Relaxed structures from a DFT study of CH2F2 adsorbed on Rh(111)

They can include metastable forms and reference structures, such as a clean host or a free molecule. Learned potentials proposed many of the starting structures, and made any amorphous part.

A slab (CF2H2Rh64), relaxed in rev-vdW-DF2 with the first 32 atoms held:
69
Lattice="10.7803 0 0 -5.3901 9.336 0 0 0 25" pbc="T T F"
Rh 0 1.556 6
Rh 2.695 1.556 6
Rh 5.39 1.556 6
Rh 8.085 1.556 6
Rh -1.347 3.89 6
Rh 1.347 3.89 6
Rh 4.043 3.89 6
Rh 6.738 3.89 6
Rh -2.695 6.224 6
Rh 0 6.224 6
Rh 2.695 6.224 6
Rh 5.39 6.224 6
Rh -4.043 8.558 6
Rh -1.348 8.558 6
Rh 1.348 8.558 6
Rh 4.043 8.558 6
Rh 1.347 0.778 8.2
Rh 4.043 0.778 8.2
Rh 6.738 0.778 8.2
Rh 9.433 0.778 8.2
Rh 0 3.112 8.2
Rh 2.695 3.112 8.2
Rh 5.39 3.112 8.2
Rh 8.085 3.112 8.2
Rh -1.347 5.446 8.2
Rh 1.347 5.446 8.2
Rh 4.043 5.446 8.2
Rh 6.738 5.446 8.2
Rh -2.695 7.78 8.2
Rh 0 7.78 8.2
Rh 2.695 7.78 8.2
Rh 5.39 7.78 8.2
Rh 2.689 0.005 10.369
Rh 5.385 0.004 10.366
Rh 8.079 0.003 10.367
Rh 10.774 0.004 10.366
Rh 1.343 2.337 10.37
Rh 4.036 2.337 10.37
Rh 6.732 2.338 10.366
Rh 9.427 2.338 10.366
Rh -0.006 4.671 10.366
Rh 2.689 4.671 10.367
Rh 5.385 4.671 10.366
Rh 8.08 4.671 10.366
Rh -1.354 7.005 10.364
Rh 1.342 7.006 10.367
Rh 4.037 7.006 10.367
Rh 6.732 7.005 10.364
Rh -0.011 1.559 12.531
Rh 2.687 1.561 12.546
Rh 5.386 1.56 12.531
Rh 8.077 1.561 12.533
Rh -1.356 3.895 12.532
Rh 1.338 3.898 12.531
Rh 4.036 3.898 12.531
Rh 6.73 3.895 12.533
Rh -2.703 6.229 12.533
Rh -0.009 6.229 12.532
Rh 2.687 6.229 12.533
Rh 5.383 6.229 12.533
Rh -4.054 8.559 12.528
Rh -1.352 8.559 12.529
Rh 1.34 8.562 12.534
Rh 4.035 8.562 12.534
F 2.687 1.578 15.377
H -1.764 9.14 15.613
H -3.607 9.132 15.676
C 2.712 0.319 15.953
F 2.757 0.48 17.305

A slab (CF2H2Rh64), relaxed in rev-vdW-DF2 with the first 32 atoms held:
69
Lattice="10.7803 0 0 -5.3901 9.336 0 0 0 25" pbc="T T F"
Rh 0 1.556 6
Rh 2.695 1.556 6
Rh 5.39 1.556 6
Rh 8.085 1.556 6
Rh -1.347 3.89 6
Rh 1.347 3.89 6
Rh 4.043 3.89 6
Rh 6.738 3.89 6
Rh -2.695 6.224 6
Rh 0 6.224 6
Rh 2.695 6.224 6
Rh 5.39 6.224 6
Rh -4.043 8.558 6
Rh -1.348 8.558 6
Rh 1.348 8.558 6
Rh 4.043 8.558 6
Rh 1.347 0.778 8.2
Rh 4.043 0.778 8.2
Rh 6.738 0.778 8.2
Rh 9.433 0.778 8.2
Rh 0 3.112 8.2
Rh 2.695 3.112 8.2
Rh 5.39 3.112 8.2
Rh 8.085 3.112 8.2
Rh -1.347 5.446 8.2
Rh 1.347 5.446 8.2
Rh 4.043 5.446 8.2
Rh 6.738 5.446 8.2
Rh -2.695 7.78 8.2
Rh 0 7.78 8.2
Rh 2.695 7.78 8.2
Rh 5.39 7.78 8.2
Rh 2.689 0.003 10.366
Rh 5.383 0.004 10.364
Rh 8.08 0.004 10.364
Rh 10.775 0.003 10.366
Rh 1.342 2.337 10.366
Rh 4.037 2.337 10.366
Rh 6.732 2.337 10.367
Rh 9.427 2.337 10.366
Rh -0.006 4.672 10.368
Rh 2.689 4.672 10.368
Rh 5.384 4.671 10.367
Rh 8.079 4.671 10.367
Rh -1.353 7.005 10.367
Rh 1.342 7.005 10.368
Rh 4.036 7.005 10.368
Rh 6.732 7.005 10.366
Rh -0.008 1.56 12.533
Rh 2.687 1.56 12.533
Rh 5.382 1.56 12.533
Rh 8.077 1.56 12.533
Rh -1.357 3.893 12.532
Rh 1.34 3.892 12.531
Rh 4.036 3.893 12.532
Rh 6.73 3.894 12.533
Rh -2.704 6.228 12.532
Rh -0.011 6.227 12.537
Rh 2.69 6.227 12.537
Rh 5.384 6.229 12.532
Rh -4.051 8.562 12.533
Rh -1.355 8.564 12.532
Rh 1.34 8.567 12.527
Rh 4.035 8.564 12.532
H 1.346 8.039 15.29
F 0.236 6.389 15.635
F 2.461 6.389 15.616
C 1.351 7.137 15.927
H 1.36 7.347 17.006

A slab (CF2H2Rh64), relaxed in rev-vdW-DF2 with the first 32 atoms held:
69
Lattice="10.7803 0 0 -5.3901 9.336 0 0 0 25" pbc="T T F"
Rh 0 1.556 6
Rh 2.695 1.556 6
Rh 5.39 1.556 6
Rh 8.085 1.556 6
Rh -1.347 3.89 6
Rh 1.347 3.89 6
Rh 4.043 3.89 6
Rh 6.738 3.89 6
Rh -2.695 6.224 6
Rh 0 6.224 6
Rh 2.695 6.224 6
Rh 5.39 6.224 6
Rh -4.043 8.558 6
Rh -1.348 8.558 6
Rh 1.348 8.558 6
Rh 4.043 8.558 6
Rh 1.347 0.778 8.2
Rh 4.043 0.778 8.2
Rh 6.738 0.778 8.2
Rh 9.433 0.778 8.2
Rh 0 3.112 8.2
Rh 2.695 3.112 8.2
Rh 5.39 3.112 8.2
Rh 8.085 3.112 8.2
Rh -1.347 5.446 8.2
Rh 1.347 5.446 8.2
Rh 4.043 5.446 8.2
Rh 6.738 5.446 8.2
Rh -2.695 7.78 8.2
Rh 0 7.78 8.2
Rh 2.695 7.78 8.2
Rh 5.39 7.78 8.2
Rh 2.689 0.003 10.365
Rh 5.384 0.003 10.367
Rh 8.079 0.004 10.366
Rh 10.774 0.005 10.37
Rh 1.34 2.337 10.369
Rh 4.037 2.338 10.365
Rh 6.732 2.337 10.366
Rh 9.428 2.337 10.369
Rh -0.006 4.671 10.366
Rh 2.689 4.671 10.366
Rh 5.384 4.671 10.366
Rh 8.079 4.671 10.366
Rh -1.353 7.005 10.367
Rh 1.341 7.006 10.367
Rh 4.037 7.005 10.366
Rh 6.732 7.005 10.365
Rh -0.008 1.56 12.545
Rh 2.692 1.56 12.529
Rh 5.382 1.561 12.533
Rh 8.074 1.56 12.531
Rh -1.356 3.898 12.531
Rh 1.341 3.898 12.53
Rh 4.034 3.894 12.533
Rh 6.729 3.895 12.533
Rh -2.704 6.229 12.533
Rh -0.008 6.229 12.533
Rh 2.687 6.229 12.533
Rh 5.382 6.229 12.533
Rh -4.048 8.559 12.529
Rh -1.356 8.563 12.534
Rh 1.339 8.562 12.533
Rh 4.033 8.56 12.531
F 0.007 1.617 15.386
H 2.025 1.534 15.471
H -4.289 9.328 15.882
C 1.147 1.089 15.969
F 1.144 1.441 17.285

A slab (CF2H2Rh64), relaxed in rev-vdW-DF2 with the first 32 atoms held:
69
Lattice="10.7803 0 0 -5.3901 9.336 0 0 0 25" pbc="T T F"
Rh 0 1.556 6
Rh 2.695 1.556 6
Rh 5.39 1.556 6
Rh 8.085 1.556 6
Rh -1.347 3.89 6
Rh 1.347 3.89 6
Rh 4.043 3.89 6
Rh 6.738 3.89 6
Rh -2.695 6.224 6
Rh 0 6.224 6
Rh 2.695 6.224 6
Rh 5.39 6.224 6
Rh -4.043 8.558 6
Rh -1.348 8.558 6
Rh 1.348 8.558 6
Rh 4.043 8.558 6
Rh 1.347 0.778 8.2
Rh 4.043 0.778 8.2
Rh 6.738 0.778 8.2
Rh 9.433 0.778 8.2
Rh 0 3.112 8.2
Rh 2.695 3.112 8.2
Rh 5.39 3.112 8.2
Rh 8.085 3.112 8.2
Rh -1.347 5.446 8.2
Rh 1.347 5.446 8.2
Rh 4.043 5.446 8.2
Rh 6.738 5.446 8.2
Rh -2.695 7.78 8.2
Rh 0 7.78 8.2
Rh 2.695 7.78 8.2
Rh 5.39 7.78 8.2
Rh 2.689 0.003 10.368
Rh 5.385 0.004 10.366
Rh 8.079 0.004 10.366
Rh 10.775 0.003 10.367
Rh 1.342 2.337 10.367
Rh 4.037 2.337 10.367
Rh 6.732 2.337 10.366
Rh 9.427 2.337 10.366
Rh -0.006 4.672 10.367
Rh 2.689 4.671 10.367
Rh 5.384 4.67 10.364
Rh 8.079 4.672 10.368
Rh -1.354 7.005 10.368
Rh 1.342 7.006 10.366
Rh 4.036 7.006 10.364
Rh 6.733 7.006 10.368
Rh -0.009 1.562 12.532
Rh 2.688 1.562 12.532
Rh 5.383 1.561 12.533
Rh 8.077 1.561 12.533
Rh -1.355 3.893 12.532
Rh 1.34 3.895 12.533
Rh 4.035 3.895 12.533
Rh 6.729 3.894 12.532
Rh -2.7 6.227 12.537
Rh -0.006 6.228 12.532
Rh 2.688 6.229 12.533
Rh 5.378 6.226 12.527
Rh -4.051 8.566 12.537
Rh -1.353 8.564 12.531
Rh 1.34 8.563 12.533
Rh 4.033 8.562 12.532
H 5.839 6.471 15.284
F -2.955 6.343 15.618
F -4.081 8.261 15.643
C 6.617 6.92 15.927
H 6.437 6.799 17.005

A slab (CF2H2Rh64), relaxed in rev-vdW-DF2 with the first 32 atoms held:
69
Lattice="10.7803 0 0 -5.3901 9.336 0 0 0 25" pbc="T T F"
Rh 0 1.556 6
Rh 2.695 1.556 6
Rh 5.39 1.556 6
Rh 8.085 1.556 6
Rh -1.347 3.89 6
Rh 1.347 3.89 6
Rh 4.043 3.89 6
Rh 6.738 3.89 6
Rh -2.695 6.224 6
Rh 0 6.224 6
Rh 2.695 6.224 6
Rh 5.39 6.224 6
Rh -4.043 8.558 6
Rh -1.348 8.558 6
Rh 1.348 8.558 6
Rh 4.043 8.558 6
Rh 1.347 0.778 8.2
Rh 4.043 0.778 8.2
Rh 6.738 0.778 8.2
Rh 9.433 0.778 8.2
Rh 0 3.112 8.2
Rh 2.695 3.112 8.2
Rh 5.39 3.112 8.2
Rh 8.085 3.112 8.2
Rh -1.347 5.446 8.2
Rh 1.347 5.446 8.2
Rh 4.043 5.446 8.2
Rh 6.738 5.446 8.2
Rh -2.695 7.78 8.2
Rh 0 7.78 8.2
Rh 2.695 7.78 8.2
Rh 5.39 7.78 8.2
Rh 2.689 0.004 10.367
Rh 5.385 0.004 10.367
Rh 8.079 0.004 10.367
Rh 10.774 0.003 10.367
Rh 1.342 2.337 10.367
Rh 4.037 2.337 10.369
Rh 6.731 2.337 10.367
Rh 9.427 2.337 10.366
Rh -0.006 4.671 10.366
Rh 2.689 4.671 10.366
Rh 5.384 4.671 10.366
Rh 8.08 4.671 10.366
Rh -1.353 7.004 10.364
Rh 1.341 7.005 10.366
Rh 4.037 7.006 10.367
Rh 6.732 7.005 10.366
Rh -0.009 1.56 12.532
Rh 2.684 1.56 12.537
Rh 5.385 1.561 12.536
Rh 8.079 1.56 12.532
Rh -1.355 3.895 12.533
Rh 1.339 3.896 12.532
Rh 4.035 3.898 12.531
Rh 6.73 3.896 12.532
Rh -2.703 6.229 12.533
Rh -0.008 6.229 12.533
Rh 2.687 6.229 12.533
Rh 5.382 6.229 12.533
Rh -4.051 8.561 12.532
Rh -1.355 8.558 12.527
Rh 1.341 8.561 12.532
Rh 4.035 8.562 12.533
H -1.351 9.068 15.279
F 2.918 1.375 15.625
F 5.142 1.386 15.625
C 4.034 0.63 15.922
H 4.035 0.413 17
